Relaxed structures: Fm-3m K2SiF6(111) on Fm-3m CdF2(111)

3 cells of K2SiF6(111) on 7 of CdF2(111), with [11-2] along [2-31]; the film is strained by +3.9% and +3.9% in the plane and −2.6% along its normal. The learned potential PET-MAD placed the film on the substrate, for up to three pairs of terminations. DFT then relaxed up to 6 Å on each side of the interface, with the rest of the substrate held and the rest of the film rigid, and the same atoms of each slab alone.

The interface (42 Cd, 156 F, 24 K and 12 Si atoms), relaxed in r2SCAN+rVV10:
234
Lattice="-1.9016 9.8809 0 -7.6063 -6.5872 0 0 0 48" pbc="T T F"
F -7.605 -6.583 6.599
F -5.703 -3.29 6.599
F -7.605 0.004 6.599
F -3.802 0.004 6.599
F -5.703 3.297 6.599
F -1.9 3.297 6.599
F -3.802 6.591 6.599
Cd -7.603 -2.193 7.378
Cd -3.8 -2.193 7.378
Cd -5.701 1.1 7.378
Cd -1.898 1.1 7.378
Cd -7.603 4.394 7.378
Cd -3.8 4.394 7.378
Cd -1.898 7.687 7.378
F -7.604 -4.39 8.173
F -5.703 -1.096 8.173
F -1.899 -1.096 8.173
F -7.604 2.197 8.173
F -3.801 2.197 8.173
F -5.703 5.491 8.173
F -1.899 5.491 8.173
F -7.605 -2.195 9.717
F -3.802 -2.195 9.717
F -5.704 1.099 9.717
F -1.901 1.099 9.717
F -7.605 4.393 9.717
F -3.802 4.393 9.717
F -1.901 7.686 9.717
Cd -7.606 -4.391 10.48
Cd -5.704 -1.098 10.48
Cd -1.901 -1.098 10.48
Cd -7.606 2.196 10.48
Cd -3.803 2.196 10.48
Cd -5.704 5.49 10.48
Cd -1.901 5.489 10.48
F -5.705 -3.294 11.262
F -7.607 0 11.262
F -3.804 0 11.262
F 0 0 11.262
F -5.705 3.293 11.262
F -1.902 3.293 11.262
F -3.804 6.587 11.262
F -7.606 -4.391 12.801
F -5.705 -1.098 12.801
F -1.902 -1.098 12.801
F -7.606 2.196 12.801
F -3.803 2.196 12.801
F -5.705 5.489 12.801
F -1.902 5.489 12.801
Cd -5.705 -3.294 13.577
Cd -7.606 0 13.577
Cd -3.803 0 13.577
Cd 0 0 13.577
Cd -5.705 3.294 13.577
Cd -1.902 3.294 13.577
Cd -3.803 6.587 13.577
F -7.606 -2.196 14.354
F -3.803 -2.196 14.354
F -5.705 1.098 14.354
F -1.902 1.098 14.354
F -7.606 4.392 14.354
F -3.803 4.391 14.354
F -1.902 7.685 14.354
F -5.705 -3.294 15.906
F -7.606 0 15.906
F -3.803 0 15.906
F 0 0 15.906
F -5.705 3.294 15.906
F -1.902 3.294 15.906
F -3.803 6.587 15.906
Cd -7.606 -2.196 16.683
Cd -3.803 -2.196 16.683
Cd -5.705 1.098 16.683
Cd -1.902 1.098 16.683
Cd -7.606 4.392 16.683
Cd -3.803 4.391 16.683
Cd -1.902 7.685 16.683
F -7.606 -4.391 17.459
F -5.705 -1.098 17.459
F -1.902 -1.098 17.459
F -7.606 2.196 17.459
F -3.803 2.196 17.459
F -5.705 5.489 17.459
F -1.902 5.489 17.459
F -7.597 -2.2 19.003
F -3.806 -2.184 19.003
F -5.712 1.094 19.004
F -1.914 1.092 19.011
F -7.607 4.409 19.007
F -3.806 4.386 19.001
F -1.886 7.678 19.01
Cd -7.585 -4.378 19.788
Cd -5.705 -1.1 19.827
Cd -1.916 -1.084 19.776
Cd -7.607 2.173 19.784
Cd -3.817 2.177 19.767
Cd -5.721 5.512 19.767
Cd -1.876 5.486 19.765
F -7.597 -6.58 20.52
F -5.717 3.315 20.524
F -1.916 3.281 20.522
F -3.788 6.576 20.505
F -5.695 -3.241 20.605
F -7.562 -0.035 20.598
F -3.853 -0.019 20.599
F -7.575 -4.365 22.087
F -1.913 -1.083 22.056
F -7.616 2.148 22.085
F -3.852 2.164 22.081
F -1.845 5.48 22.079
F -5.717 5.551 22.09
F -5.703 -1.101 22.316
Cd -7.605 -6.586 22.82
Cd -5.703 3.343 22.799
Cd -1.94 3.275 22.8
Cd -3.769 6.559 22.775
Cd -5.667 -3.295 23.028
Cd -7.627 -0.019 23.006
Cd -3.81 0.029 22.988
F -3.794 4.392 23.544
F -1.874 1.122 23.552
F -7.598 4.339 23.558
F -1.974 7.697 23.593
F -7.687 -2.297 23.733
F -3.633 -2.175 23.728
F -5.766 1.223 23.734
F -5.45 -3.214 25.649
F -7.48 -0.291 25.826
F -3.921 0.173 25.784
F -5.697 4.893 25.798
F -3.171 2.471 25.914
F -2.248 5.843 25.924
K -4.132 7.843 25.943
K -8.141 -3.372 26.054
F -1.579 0.639 26.148
K -6.328 2.251 26.057
F -9.009 1.537 26.159
F -8.055 4.434 26.191
Si -6.901 5.493 26.807
Si -8.745 0.052 26.911
Si -3.021 1.105 26.888
F -3.885 -3.315 27.509
F -4.44 1.537 27.72
F -8.455 -1.396 27.753
F -6.182 -3.77 27.877
K -5.571 -1.078 27.943
F -2.892 -0.254 27.914
K -3.698 4.435 27.925
F -7.631 0.82 27.954
F -2.109 2.023 28.004
F -6.486 4.313 27.975
F -2.402 7.007 28.001
K -9.415 3.299 28.102
F -7.592 -5.19 30.426
F -6.745 -1.856 30.423
F -4.352 -1.691 30.428
F -1.04 -0.758 30.423
K -8.765 0.015 30.357
F -5.691 0.3 30.426
K -3.06 1.113 30.357
F -8.155 2.701 30.428
F -4.843 3.634 30.423
F -2.451 3.799 30.428
K -6.863 5.504 30.357
F -3.789 5.789 30.426
Si -5.596 -1.083 31.406
Si -9.399 3.309 31.406
Si -3.694 4.407 31.406
F -5.5 -2.464 32.387
F -6.839 -0.476 32.385
F -4.447 -0.311 32.389
F -1.134 0.622 32.385
F -3.599 3.025 32.387
F -8.25 4.081 32.389
F -4.937 5.013 32.385
F -2.545 5.179 32.389
F -1.697 8.515 32.387
K -8.131 -3.279 32.455
K -6.229 2.211 32.455
K -4.328 7.7 32.455
K -5.596 -1.083 34.8
K -9.399 3.309 34.8
K -3.694 4.407 34.8
F -6.888 -3.887 34.871
F -3.575 -2.954 34.866
F -8.226 -1.896 34.869
F -2.521 -0.798 34.869
F -7.379 1.438 34.866
F -4.986 1.603 34.871
F -1.674 2.536 34.866
F -6.324 3.593 34.869
F -3.085 7.092 34.871
Si -8.131 -3.278 35.849
Si -6.229 2.211 35.849
Si -4.328 7.7 35.849
F -6.982 -2.506 36.832
F -3.669 -1.574 36.828
F -6.134 0.83 36.83
F -0.429 1.927 36.83
F -7.473 2.818 36.828
F -5.081 2.983 36.832
F -1.768 3.916 36.828
F -4.233 6.319 36.83
F -3.179 8.472 36.832
K -8.765 0.015 36.898
K -3.06 1.113 36.898
K -6.863 5.504 36.898
K -8.123 -3.283 39.258
K -6.221 2.206 39.258
K -4.319 7.696 39.258
F -5.171 -3.01 39.368
F -7.467 -0.484 39.364
F -4.131 0.24 39.368
F -1.762 0.614 39.364
F -8.975 1.382 39.368
F -3.27 2.48 39.368
F -7.934 4.632 39.368
F -5.565 5.006 39.364
F -2.229 5.73 39.368
Si -8.757 0.013 40.363
Si -3.052 1.111 40.363
Si -6.856 5.502 40.363
F -6.258 -3.88 41.313
F -8.536 -1.37 41.309
K -5.589 -1.087 41.274
F -2.831 -0.272 41.309
F -7.668 0.893 41.308
F -4.356 1.61 41.313
F -1.964 1.991 41.308
K -9.392 3.304 41.274
F -6.634 4.12 41.309
K -3.688 4.402 41.274
F -5.767 6.383 41.308
F -2.454 7.099 41.313

The strained slab of Fm-3m K2SiF6(111) alone (72 F, 24 K and 12 Si atoms), relaxed in r2SCAN+rVV10:
108
Lattice="-1.9016 9.8809 0 -7.6063 -6.5872 0 0 0 28.8" pbc="T T F"
F -5.191 -2.993 6.731
F -7.457 -0.48 6.732
F -4.145 0.229 6.735
F -1.752 0.62 6.731
F -8.99 1.399 6.73
F -3.287 2.498 6.73
F -7.947 4.619 6.737
F -5.555 5.014 6.731
F -2.244 5.719 6.735
K -8.129 -3.273 6.762
K -6.228 2.217 6.761
K -4.327 7.706 6.76
Si -8.765 0.019 7.677
Si -3.06 1.117 7.677
Si -6.863 5.509 7.678
F -6.255 -3.88 8.678
F -8.543 -1.347 8.678
F -2.836 -0.249 8.677
F -7.689 0.897 8.673
F -4.354 1.61 8.677
F -1.984 1.995 8.672
F -6.637 4.143 8.678
F -5.788 6.389 8.672
F -2.452 7.102 8.676
K -5.593 -1.08 8.769
K -9.397 3.311 8.769
K -3.692 4.41 8.769
K -8.757 0.016 11.132
K -3.052 1.114 11.132
K -6.855 5.506 11.132
F -7.584 -5.188 11.2
F -6.737 -1.854 11.197
F -4.344 -1.69 11.202
F -1.032 -0.757 11.197
F -5.683 0.301 11.2
F -8.148 2.702 11.202
F -4.835 3.635 11.197
F -2.443 3.8 11.202
F -3.781 5.79 11.2
Si -5.588 -1.081 12.18
Si -9.391 3.31 12.18
Si -3.686 4.408 12.18
K -8.123 -3.278 13.23
F -5.492 -2.463 13.161
F -6.831 -0.475 13.159
F -4.439 -0.31 13.163
F -1.126 0.623 13.159
K -6.221 2.212 13.23
F -3.591 3.027 13.161
F -8.242 4.082 13.163
F -4.929 5.015 13.159
F -2.537 5.18 13.163
K -4.32 7.701 13.23
F -1.689 8.516 13.161
F -6.88 -3.885 15.645
F -3.568 -2.952 15.641
F -8.218 -1.895 15.644
K -5.588 -1.082 15.575
F -2.513 -0.797 15.644
F -7.371 1.439 15.641
F -4.978 1.604 15.645
F -1.666 2.537 15.641
K -9.391 3.31 15.575
F -6.316 3.595 15.644
K -3.686 4.408 15.575
F -3.077 7.093 15.645
Si -8.123 -3.277 16.623
Si -6.221 2.212 16.623
Si -4.32 7.702 16.623
F -6.974 -2.505 17.606
F -3.661 -1.573 17.602
F -6.126 0.831 17.604
F -0.422 1.929 17.604
F -7.465 2.819 17.602
F -5.073 2.984 17.606
F -1.76 3.917 17.602
F -4.225 6.32 17.604
F -3.171 8.473 17.606
K -8.757 0.016 17.673
K -3.052 1.114 17.673
K -6.855 5.505 17.673
K -8.115 -3.282 20.032
K -6.213 2.207 20.032
K -4.312 7.697 20.032
F -5.164 -3.009 20.143
F -7.459 -0.482 20.138
F -4.123 0.242 20.142
F -1.754 0.615 20.138
F -8.967 1.383 20.143
F -3.262 2.481 20.143
F -7.926 4.633 20.142
F -5.557 5.007 20.138
F -2.221 5.731 20.142
Si -8.749 0.014 21.137
Si -3.045 1.112 21.137
Si -6.848 5.503 21.137
K -5.581 -1.086 22.048
K -9.385 3.305 22.048
K -3.68 4.403 22.048
F -6.25 -3.878 22.087
F -8.528 -1.369 22.083
F -2.823 -0.271 22.083
F -7.66 0.894 22.082
F -4.348 1.611 22.087
F -1.956 1.992 22.082
F -6.626 4.121 22.083
F -5.759 6.384 22.082
F -2.447 7.1 22.087
